Relaxed structures: P-4m2 Si3Ge(210) [diamond structure (310)] on I-42d AgAlSe2(110)

2 cells of Si3Ge(210) on 2 of AgAlSe2(110), with [1-20] along [1-10]; the film is strained by −1.1% and −2.3% in the plane and +1.3% along its normal. The learned potential PET-MAD placed the film on the substrate, for up to three pairs of terminations. DFT then relaxed up to 6 Å on each side of the interface, with the rest of the substrate held and the rest of the film rigid, and the same atoms of each slab alone.

The strained slab of P-4m2 Si3Ge(210) [diamond structure (310)] alone (Ge26H12Si78), relaxed in r2SCAN+rVV10:
116
Lattice="5.186 6.6733 0 -8.5871 6.6733 0 0 0 38.4" pbc="T T F"
Ge -0.453 5.496 7.486
Ge -4.747 8.832 7.486
Si 1.491 8.965 7.716
Si -2.802 12.301 7.716
Si 1.625 6.659 7.912
Si -2.669 9.995 7.912
Si 3.636 5.716 8.746
Si -0.658 9.052 8.746
Si -0.157 3.719 9.025
Si -4.451 7.056 9.025
Ge -2.211 2.681 9.573
Ge -6.505 6.017 9.573
Si -0.769 6.846 9.592
Si -5.063 10.182 9.592
Si 1.462 3.032 10.571
Si -2.832 6.369 10.571
Si 3.134 7.178 10.556
Si -1.16 10.514 10.556
Ge 0.902 6.732 11.336
Ge -3.392 10.069 11.336
Si -2.809 4.17 11.392
Si -7.102 7.507 11.392
Si 0.958 4.55 12.298
Si 4.612 6.99 12.335
Si -3.335 7.886 12.298
Si 0.318 10.326 12.335
Ge -1.181 4.003 13.153
Ge -5.474 7.34 13.153
Si 0.311 8.172 13.161
Si -3.983 11.509 13.161
Si -1.098 1.806 14.037
Si 2.514 4.328 14.044
Si -5.392 5.143 14.037
Si -1.78 7.664 14.044
Si -1.764 5.503 14.914
Ge 1.931 8.007 14.906
Si -6.057 8.839 14.914
Ge -2.363 11.344 14.906
Si 0.439 1.659 15.797
Si -3.854 4.995 15.797
Si 2.013 5.81 15.79
Si -2.28 9.147 15.79
Ge -0.143 5.338 16.658
Ge -4.437 8.674 16.658
Si 1.348 9.507 16.666
Si -2.945 12.843 16.666
Si -0.061 3.141 17.542
Si 3.551 5.662 17.55
Si -4.354 6.478 17.542
Si -0.742 8.999 17.55
Ge -2.218 2.668 18.411
Ge -6.511 6.005 18.411
Si -0.726 6.838 18.419
Si -5.02 10.174 18.419
Si 1.477 2.993 19.302
Si -2.817 6.33 19.302
Si 3.051 7.145 19.295
Si -1.243 10.482 19.295
Si -2.801 4.168 20.171
Ge 0.894 6.673 20.163
Si -7.094 7.505 20.171
Ge -3.4 10.009 20.163
Si 0.976 4.476 21.047
Si -3.317 7.812 21.047
Si 4.588 6.997 21.055
Si 0.295 10.334 21.055
Ge -1.181 4.003 21.916
Ge -5.474 7.34 21.916
Si 0.311 8.172 21.924
Si -3.983 11.509 21.924
Si -1.098 1.806 22.8
Si 2.514 4.328 22.807
Si -5.392 5.143 22.8
Si -1.78 7.664 22.807
Si -1.764 5.503 23.676
Ge 1.931 8.007 23.668
Si -6.057 8.839 23.676
Ge -2.363 11.344 23.668
Si 0.434 1.647 24.549
Si -3.859 4.984 24.549
Si 1.993 5.805 24.552
Si -2.3 9.142 24.552
Ge -0.151 5.313 25.424
Ge -4.444 8.65 25.424
Si 1.343 9.502 25.432
Si -2.951 12.839 25.432
Si -0.118 3.106 26.284
Si 3.538 5.652 26.31
Si -4.412 6.442 26.284
Si -0.755 8.988 26.31
Ge -2.258 2.614 27.191
Ge -6.551 5.951 27.191
Si -0.719 6.827 27.165
Si -5.012 10.163 27.165
Si 1.479 2.921 27.967
Si -2.815 6.258 27.967
Si 3.006 7.094 28.087
Si -1.288 10.43 28.087
Si -2.784 4.15 28.923
Si -7.078 7.487 28.923
Ge 0.83 6.778 28.96
Ge -3.463 10.114 28.96
H 1.101 3.838 29.072
H -3.192 7.175 29.072
Si -0.636 0.668 29.837
Si -4.929 4.004 29.837
H 0.661 5.556 29.847
H -3.632 8.892 29.847
H 0.53 7.959 29.87
H -3.763 11.296 29.87
H -1.726 4.114 29.972
H -6.02 7.451 29.972
H -0.915 2.002 30.439
H -5.209 5.339 30.439
H 4.382 6.351 30.929
H 0.088 9.687 30.929
